Relaxed structures: I4/m Nb5Te4(100) on Fd-3m Y2Ti2O7(110)

2 cells of Nb5Te4(100) on 1 of Y2Ti2O7(110), with [001] along [1-10]; the film is strained by −2.5% and −3.3% in the plane and +3.3% along its normal. The learned potential PET-MAD placed the film on the substrate, for up to three pairs of terminations. DFT then relaxed up to 6 Å on each side of the interface, with the rest of the substrate held and the rest of the film rigid, and the same atoms of each slab alone.

The interface (30 Nb, 84 O, 24 Te, 24 Ti and 24 Y atoms), relaxed in r2SCAN+rVV10:
186
Lattice="7.1271 0 0 0 10.0793 0 0 0 53.76" pbc="T T F"
O 2 2.576 7.011
O 5.124 2.575 7.008
Y 7.125 4.025 7.329
Ti 3.562 3.559 7.365
O 2.16 5.068 7.546
O 4.972 5.071 7.546
O 0.002 5.932 8.632
O 3.564 7.019 8.944
O 0 9.928 8.903
O 3.562 0.152 8.953
Y 1.793 1.359 8.986
Y 5.333 1.358 8.986
O 7.126 2.785 9.024
Ti 1.869 6.147 9.037
Ti 5.257 6.149 9.036
O 3.563 3.017 9.081
O 1.45 7.645 10.297
O 5.677 7.645 10.297
O 2 5.03 10.468
O 5.125 5.031 10.466
Y 3.565 8.757 10.486
Ti 0 8.946 10.466
Ti 3.565 3.728 10.941
Y 0.001 3.649 10.983
O 1.444 0.04 11.098
O 5.68 0.04 11.095
O 2.118 2.55 11.143
O 5.009 2.55 11.143
O 3.563 4.652 12.538
Y 5.402 6.449 12.543
Y 1.722 6.451 12.541
O 3.562 7.64 12.481
O 7.126 8.039 12.544
O 3.566 0.519 12.607
Ti 1.795 1.181 12.576
Ti 5.347 1.183 12.577
O 0 2.076 12.589
O 7.125 5.097 12.595
O 1.461 0 14.021
O 5.666 0 14.021
O 2.103 2.52 14.021
O 5.024 2.52 14.021
Y 0 3.78 14.342
Ti 3.564 3.78 14.342
Ti 0 8.819 14.342
Y 3.564 8.819 14.342
O 2.103 5.04 14.663
O 5.024 5.04 14.663
O 1.461 7.559 14.663
O 5.666 7.559 14.663
O 3.564 0 16.124
Y 1.782 1.26 16.124
Y 5.345 1.26 16.124
O 0 2.52 16.124
O 3.564 2.974 16.124
O 0 5.494 16.124
Ti 1.782 6.3 16.124
Ti 5.345 6.3 16.124
O 3.564 7.106 16.124
O 0 9.625 16.124
O 2.103 5.04 17.585
O 5.024 5.04 17.585
O 1.461 7.559 17.585
O 5.666 7.559 17.585
Y 0 3.78 17.906
Ti 3.564 3.78 17.906
Ti 0 8.819 17.906
Y 3.564 8.819 17.906
O 1.461 0 18.227
O 5.666 0 18.227
O 2.103 2.52 18.227
O 5.024 2.52 18.227
O 3.564 0.454 19.688
Ti 1.782 1.26 19.688
Ti 5.345 1.26 19.688
O 0 2.066 19.688
O 3.564 4.586 19.688
O 0 5.04 19.688
Y 1.782 6.3 19.688
Y 5.345 6.3 19.688
O 3.564 7.559 19.688
O 0 8.013 19.688
O 1.461 0 21.148
O 5.666 0 21.148
O 2.103 2.52 21.148
O 5.024 2.52 21.148
Y 0 3.78 21.469
Ti 3.564 3.78 21.469
Ti 0 8.819 21.469
Y 3.564 8.819 21.469
O 2.103 5.04 21.79
O 5.024 5.04 21.79
O 1.461 7.559 21.79
O 5.666 7.559 21.79
O 3.564 0.042 23.22
O 0 5.567 23.178
Ti 1.773 6.228 23.228
Ti 5.356 6.228 23.228
O 3.563 7.114 23.236
Y 1.829 1.376 23.254
Y 5.3 1.374 23.252
O 0 2.582 23.31
O 3.564 2.981 23.266
O -0.001 9.68 23.299
O 2.091 5.027 24.655
O 5.036 5.027 24.655
O 1.45 7.563 24.703
O 5.677 7.563 24.703
Y 3.563 8.685 24.854
Ti 0 8.754 24.937
Ti 3.564 3.867 25.238
Y 0 3.69 25.287
O 1.593 10.049 25.365
O 5.534 10.049 25.366
O 2.102 2.564 25.489
O 5.025 2.565 25.491
O 0 5.221 26.744
Ti 1.709 1.109 26.777
Ti 5.419 1.109 26.777
O 3.563 4.909 26.756
Y 1.78 6.394 26.756
Y 5.346 6.394 26.755
O 3.563 7.835 26.824
O -0.001 8.083 26.795
O 0 1.952 26.873
O 3.563 0.949 27.256
O 1.414 10.035 28.256
O 5.713 10.036 28.257
Ti -0.001 8.652 28.554
Y 3.564 9.095 28.578
O 1.576 7.506 28.825
O 5.548 7.507 28.825
Te 3.561 4.862 29.664
Te 7.124 4.273 29.772
Nb 1.466 6.556 30.74
Nb 5.656 6.556 30.739
Nb 2.044 3.56 31.622
Nb 5.077 3.559 31.622
Te 3.561 8.45 31.721
Te 7.124 8.841 31.688
Nb 3.561 5.571 32.536
Nb 7.124 5.21 32.66
Te 7.124 2.271 33.144
Te 3.56 1.963 33.187
Nb 1.537 7.322 33.595
Nb 5.584 7.322 33.595
Nb 1.918 4.023 34.476
Nb 5.203 4.023 34.476
Te 1.759 9.752 34.928
Te 5.361 9.752 34.928
Te 3.56 6.106 35.38
Te 7.124 5.908 35.541
Nb 3.562 1.613 35.898
Nb 7.125 1.613 35.898
Nb 3.559 8.555 36.679
Nb 7.123 8.555 36.679
Te 1.779 3.283 37.317
Te 5.342 3.283 37.317
Nb 1.776 0.335 37.938
Nb 5.34 0.335 37.938
Te 1.777 7.464 38.557
Te 5.34 7.464 38.557
Nb 3.558 2.193 39.195
Nb 7.122 2.193 39.195
Nb 3.559 9.136 39.978
Nb 7.123 9.136 39.978
Te 3.561 4.781 40.235
Te 7.125 4.781 40.235
Te 1.778 0.924 40.993
Te 5.341 0.924 40.993
Nb 1.781 6.721 41.23
Nb 5.345 6.721 41.23
Nb 1.781 3.466 41.999
Nb 5.344 3.466 41.999
Te 3.561 8.332 42.759
Te 7.124 8.332 42.759
Nb 0 5.379 43.093
Nb 3.564 5.379 43.093
Te 3.559 2.575 44.038
Te 7.122 2.575 44.038
Nb 1.782 7.028 44.588
Nb 5.345 7.028 44.588
Nb 1.777 4.553 45.149
Nb 5.34 4.553 45.149
Te 0 6.226 46.746
Te 3.564 6.226 46.746

The strained slab of I4/m Nb5Te4(100) alone (30 Nb and 24 Te atoms), relaxed in r2SCAN+rVV10:
54
Lattice="7.1271 0 0 0 10.0793 0 0 0 30.72" pbc="T T F"
Te 7.125 4.411 6.612
Te 3.562 4.48 6.613
Nb 1.746 6.09 8.172
Nb 5.376 6.09 8.172
Nb 1.793 3.645 8.716
Nb 5.33 3.645 8.716
Te 3.561 8.102 9.238
Te 7.125 8.122 9.263
Nb 3.562 5.272 10.184
Nb 7.125 5.275 10.19
Te 3.562 2.31 10.546
Te 7.125 2.319 10.547
Nb 1.788 7.216 11.319
Nb 5.335 7.215 11.319
Nb 1.785 3.96 12.061
Nb 5.339 3.96 12.06
Te 1.78 9.737 12.309
Te 5.342 9.737 12.309
Te 3.561 5.902 13.083
Te 7.125 5.905 13.077
Nb 3.563 1.537 13.31
Nb 7.126 1.537 13.31
Nb 3.56 8.479 14.092
Nb 7.124 8.479 14.092
Te 1.78 3.207 14.73
Te 5.343 3.207 14.73
Nb 1.777 0.259 15.351
Nb 5.341 0.259 15.351
Te 1.778 7.388 15.971
Te 5.341 7.388 15.971
Nb 3.559 2.117 16.608
Nb 7.123 2.117 16.608
Nb 3.56 9.06 17.392
Nb 7.124 9.06 17.392
Te 3.562 4.705 17.648
Te 7.126 4.705 17.648
Te 1.778 0.848 18.406
Te 5.342 0.848 18.406
Nb 1.782 6.645 18.643
Nb 5.346 6.645 18.643
Nb 1.782 3.39 19.413
Nb 5.345 3.39 19.413
Te 3.562 8.256 20.172
Te 7.125 8.256 20.172
Nb 0.001 5.303 20.506
Nb 3.565 5.303 20.506
Te 3.56 2.499 21.451
Te 7.123 2.499 21.451
Nb 1.783 6.952 22.001
Nb 5.346 6.952 22.001
Nb 1.778 4.477 22.562
Nb 5.341 4.477 22.562
Te 0.001 6.15 24.159
Te 3.565 6.15 24.159
